Relaxed structures: BaGa4O7

In BaGa4O7, a fraction x of the Ga atoms was replaced by Al. Every composition used one cell of 24 atoms with 8 of these sites, and the atoms and the lattice relaxed.

BaGa4O7 (P63/m), relaxed in PBEsol (our DFT code):
{"group": "P6_3/m", "cell": {"a": 5.086, "c": 13.654}, "sites": [["Ba", "2c", "1/3", "2/3", 0.25], ["Ga", "4e", 0, 0, 0.1146], ["Ga", "4f", "1/3", "2/3", 0.507], ["O", "2a", 0, 0, 0.25], ["O", "12i", 0.0085, 0.3578, 0.0819]]}

BaGa4O7 (P63/m), relaxed in r2SCAN (our DFT code):
{"group": "P6_3/m", "cell": {"a": 5.081, "c": 13.707}, "sites": [["Ba", "2c", "1/3", "2/3", 0.25], ["Ga", "4e", 0, 0, 0.115], ["Ga", "4f", "1/3", "2/3", 0.5067], ["O", "2a", 0, 0, 0.25], ["O", "12i", 0.0076, 0.3557, 0.081]]}

BaGa4O7 (P63/m), relaxed in r2SCAN-L (VASP):
{"group": "P6_3/m", "cell": {"a": 5.104, "c": 13.721}, "sites": [["Ba", "2c", "1/3", "2/3", 0.25], ["Ga", "4e", 0, 0, 0.1147], ["Ga", "4f", "1/3", "2/3", 0.5069], ["O", "2a", 0, 0, 0.25], ["O", "12i", 0.0081, 0.3571, 0.0815]]}

BaGa4O7 (P63/m), relaxed in HISS (our DFT code):
{"group": "P6_3/m", "cell": {"a": 5.052, "c": 13.64}, "sites": [["Ba", "2c", "1/3", "2/3", 0.25], ["Ga", "4e", 0, 0, 0.1154], ["Ga", "4f", "1/3", "2/3", 0.5069], ["O", "2a", 0, 0, 0.25], ["O", "12i", 0.0077, 0.3543, 0.0804]]}

BaAlGa3O7 (P63), relaxed in PBEsol (our DFT code):
{"group": "P6_3", "cell": {"a": 5.027, "c": 13.608}, "sites": [["Al", "2b", "1/3", "2/3", 0.5057], ["Ba", "2b", "1/3", "2/3", 0.2492], ["Ga", "2a", 0, 0, 0.1136], ["Ga", "2a", 0, 0, 0.386], ["Ga", "2b", "1/3", "2/3", 0.9938], ["O", "2a", 0, 0, 0.25], ["O", "6c", 0.0029, 0.6446, 0.5803], ["O", "6c", 0.0175, 0.3645, 0.4203]]}

BaAlGa3O7 (P63), relaxed in r2SCAN (our DFT code):
{"group": "P6_3", "cell": {"a": 5.022, "c": 13.659}, "sites": [["Al", "2b", "1/3", "2/3", 0.5056], ["Ba", "2b", "1/3", "2/3", 0.2492], ["Ga", "2a", 0, 0, 0.114], ["Ga", "2a", 0, 0, 0.3857], ["Ga", "2b", "1/3", "2/3", 0.994], ["O", "2a", 0, 0, 0.25], ["O", "6c", 0.0035, 0.6464, 0.5795], ["O", "6c", 0.0165, 0.3625, 0.421]]}

BaAl2Ga2O7 (P63/m), relaxed in PBEsol (our DFT code):
{"group": "P6_3/m", "cell": {"a": 5.021, "c": 13.438}, "sites": [["Al", "4e", 0, 0, 0.1182], ["Ba", "2c", "1/3", "2/3", 0.25], ["Ga", "4f", "1/3", "2/3", 0.5075], ["O", "2a", 0, 0, 0.25], ["O", "12i", 0.0081, 0.3457, 0.0829]]}

BaAl2Ga2O7 (P63/m), relaxed in r2SCAN (our DFT code):
{"group": "P6_3/m", "cell": {"a": 5.014, "c": 13.483}, "sites": [["Al", "4e", 0, 0, 0.1186], ["Ba", "2c", "1/3", "2/3", 0.25], ["Ga", "4f", "1/3", "2/3", 0.5073], ["O", "2a", 0, 0, 0.25], ["O", "12i", 0.0072, 0.3435, 0.0822]]}

BaAl2Ga2O7 (P63/m), relaxed in r2SCAN-L (VASP):
{"group": "P6_3/m", "cell": {"a": 5.027, "c": 13.491}, "sites": [["Al", "4e", 0, 0, 0.1189], ["Ba", "2c", "1/3", "2/3", 0.25], ["Ga", "4f", "1/3", "2/3", 0.507], ["O", "2a", 0, 0, 0.25], ["O", "12i", 0.0074, 0.3432, 0.0828]]}

BaAl2Ga2O7 (P63/m), relaxed in HISS (our DFT code):
{"group": "P6_3/m", "cell": {"a": 4.988, "c": 13.41}, "sites": [["Al", "4e", 0, 0, 0.1186], ["Ba", "2c", "1/3", "2/3", 0.25], ["Ga", "4f", "1/3", "2/3", 0.5075], ["O", "2a", 0, 0, 0.25], ["O", "12i", 0.0073, 0.3432, 0.0818]]}

BaAl3GaO7 (P63), relaxed in PBEsol (our DFT code):
{"group": "P6_3", "cell": {"a": 4.963, "c": 13.384}, "sites": [["Al", "2a", 0, 0, 0.1171], ["Al", "2a", 0, 0, 0.3826], ["Al", "2b", "1/3", "2/3", 0.5061], ["Ba", "2b", "1/3", "2/3", 0.2491], ["Ga", "2b", "1/3", "2/3", 0.9934], ["O", "2a", 0, 0, 0.25], ["O", "6c", 0.0034, 0.6565, 0.5815], ["O", "6c", 0.0174, 0.3527, 0.4191]]}

BaAl3GaO7 (P63), relaxed in r2SCAN (our DFT code):
{"group": "P6_3", "cell": {"a": 4.956, "c": 13.427}, "sites": [["Al", "2a", 0, 0, 0.1175], ["Al", "2a", 0, 0, 0.3823], ["Al", "2b", "1/3", "2/3", 0.5061], ["Ba", "2b", "1/3", "2/3", 0.2492], ["Ga", "2b", "1/3", "2/3", 0.9935], ["O", "2a", 0, 0, 0.25], ["O", "6c", 0.0041, 0.6585, 0.5808], ["O", "6c", 0.0164, 0.3506, 0.4197]]}

BaAl4O7 (P63/m), relaxed in PBEsol (our DFT code):
{"group": "P6_3/m", "cell": {"a": 4.902, "c": 13.339}, "sites": [["Al", "4e", 0, 0, 0.1164], ["Al", "4f", "1/3", "2/3", 0.5054], ["Ba", "2c", "1/3", "2/3", 0.25], ["O", "2a", 0, 0, 0.25], ["O", "12i", 0.0059, 0.351, 0.0795]]}

BaAl4O7 (P63/m), relaxed in r2SCAN (our DFT code):
{"group": "P6_3/m", "cell": {"a": 4.896, "c": 13.381}, "sites": [["Al", "4e", 0, 0, 0.1167], ["Al", "4f", "1/3", "2/3", 0.5054], ["Ba", "2c", "1/3", "2/3", 0.25], ["O", "2a", 0, 0, 0.25], ["O", "12i", 0.0052, 0.3491, 0.0789]]}

BaAl4O7 (P63/m), relaxed in r2SCAN-L (VASP):
{"group": "P6_3/m", "cell": {"a": 4.894, "c": 13.368}, "sites": [["Al", "4e", 0, 0, 0.1168], ["Al", "4f", "1/3", "2/3", 0.5053], ["Ba", "2c", "1/3", "2/3", 0.25], ["O", "2a", 0, 0, 0.25], ["O", "12i", 0.0053, 0.3495, 0.079]]}

BaAl4O7 (P63/m), relaxed in HISS (our DFT code):
{"group": "P6_3/m", "cell": {"a": 4.873, "c": 13.315}, "sites": [["Al", "4e", 0, 0, 0.1167], ["Al", "4f", "1/3", "2/3", 0.5053], ["Ba", "2c", "1/3", "2/3", 0.25], ["O", "2a", 0, 0, 0.25], ["O", "12i", 0.0054, 0.3488, 0.0788]]}
